Relaxed structures: P63/mmc GaS(0001) on Fm-3m Xe(100)

5 cells of GaS(0001) on 3 of Xe(100), with [1-100] along [001]; the film is strained by +2.6% and −1.2% in the plane and −0.3% along its normal. The learned potential PET-MAD placed the film on the substrate, for up to three pairs of terminations. DFT then relaxed up to 6 Å on each side of the interface, with the rest of the substrate held and the rest of the film rigid, and the same atoms of each slab alone.

The interface (30 Ga, 30 S and 18 Xe atoms), relaxed in r2SCAN+rVV10:
78
Lattice="4.3282 4.3282 0 -8.6563 4.3282 0 0 0 53.76" pbc="T T F"
Xe -2.187 2.17 7.227
Xe 2.141 2.17 7.227
Xe -2.187 6.498 7.227
Xe -4.339 4.323 10.386
Xe -0.011 4.323 10.386
Xe 4.317 4.323 10.386
Xe -2.164 2.164 13.505
Xe 2.164 2.164 13.505
Xe -2.164 6.492 13.505
Xe 0 0 16.566
Xe -4.328 4.328 16.566
Xe 0 4.328 16.566
Xe -2.139 2.156 19.723
Xe -6.475 6.475 19.729
Xe -2.146 6.476 19.729
Xe -4.308 4.281 22.874
Xe 0.065 4.332 22.882
Xe -4.317 8.627 22.873
S -4.521 2.267 26.512
S -1.061 3.129 26.515
S 2.403 3.997 26.513
S -7.111 4.867 26.517
S -3.65 5.735 26.519
Ga -0.464 1.127 27.575
Ga -3.063 3.726 27.576
Ga 0.4 4.591 27.575
Ga -5.655 6.326 27.579
Ga -2.192 7.192 27.58
Ga -0.464 1.129 30.015
Ga -3.06 3.727 30.015
Ga 0.402 4.592 30.014
Ga -5.656 6.325 30.017
Ga -2.193 7.19 30.017
S -4.519 2.267 31.076
S -1.057 3.133 31.076
S 2.406 3.999 31.076
S -7.116 4.864 31.076
S -3.654 5.73 31.076
S -0.455 1.139 34.222
S -3.051 3.736 34.222
S 0.411 4.601 34.222
S -5.648 6.332 34.222
S -2.186 7.198 34.222
Ga -4.51 2.277 35.286
Ga -1.048 3.142 35.286
Ga 2.415 4.008 35.286
Ga -7.107 4.874 35.286
Ga -3.644 5.739 35.286
Ga -4.508 2.277 37.725
Ga -1.046 3.143 37.725
Ga 2.417 4.008 37.725
Ga -7.105 4.874 37.725
Ga -3.643 5.739 37.725
S -0.452 1.139 38.787
S -3.049 3.736 38.787
S 0.414 4.602 38.787
S -5.646 6.333 38.787
S -2.183 7.199 38.787
S -4.516 2.268 41.936
S -1.054 3.133 41.936
S 2.409 3.999 41.936
S -7.113 4.864 41.936
S -3.651 5.73 41.936
Ga -0.46 1.129 42.998
Ga -3.057 3.726 42.998
Ga 0.406 4.592 42.998
Ga -5.654 6.323 42.998
Ga -2.191 7.189 42.998
Ga -0.464 1.131 45.443
Ga -3.06 3.728 45.443
Ga 0.402 4.593 45.443
Ga -5.657 6.324 45.443
Ga -2.195 7.19 45.443
S -4.52 2.27 46.512
S -1.057 3.135 46.512
S 2.405 4.001 46.512
S -7.117 4.867 46.512
S -3.654 5.732 46.512

The strained slab of P63/mmc GaS(0001) alone (30 Ga and 30 S atoms), relaxed in r2SCAN+rVV10:
60
Lattice="4.3282 4.3282 0 -8.6563 4.3282 0 0 0 33.6" pbc="T T F"
S -4.524 2.266 6.809
S -1.063 3.132 6.808
S 2.399 4 6.808
S -7.122 4.865 6.809
S -3.66 5.729 6.808
Ga -0.47 1.129 7.871
Ga -3.067 3.727 7.87
Ga 0.396 4.591 7.872
Ga -5.662 6.325 7.87
Ga -2.2 7.19 7.869
Ga -0.463 1.13 10.309
Ga -3.06 3.727 10.308
Ga 0.403 4.592 10.311
Ga -5.657 6.323 10.308
Ga -2.194 7.189 10.308
S -4.519 2.267 11.37
S -1.056 3.133 11.37
S 2.406 3.998 11.37
S -7.116 4.864 11.37
S -3.653 5.729 11.37
S -0.454 1.138 14.516
S -3.051 3.735 14.516
S 0.412 4.601 14.516
S -5.648 6.332 14.516
S -2.185 7.198 14.516
Ga -4.51 2.276 15.58
Ga -1.047 3.142 15.58
Ga 2.416 4.008 15.58
Ga -7.106 4.873 15.58
Ga -3.644 5.739 15.58
Ga -4.508 2.276 18.019
Ga -1.045 3.142 18.019
Ga 2.417 4.008 18.019
Ga -7.105 4.873 18.019
Ga -3.642 5.739 18.019
S -0.451 1.139 19.081
S -3.048 3.736 19.081
S 0.414 4.602 19.081
S -5.645 6.333 19.081
S -2.183 7.199 19.081
S -4.516 2.267 22.23
S -1.053 3.133 22.23
S 2.409 3.998 22.23
S -7.113 4.864 22.23
S -3.65 5.73 22.23
Ga -0.459 1.129 23.292
Ga -3.056 3.725 23.292
Ga 0.406 4.591 23.292
Ga -5.653 6.322 23.292
Ga -2.191 7.188 23.292
Ga -0.463 1.13 25.737
Ga -3.06 3.727 25.737
Ga 0.403 4.593 25.737
Ga -5.657 6.324 25.737
Ga -2.194 7.19 25.737
S -4.519 2.269 26.806
S -1.057 3.135 26.806
S 2.406 4 26.806
S -7.116 4.866 26.806
S -3.653 5.732 26.806
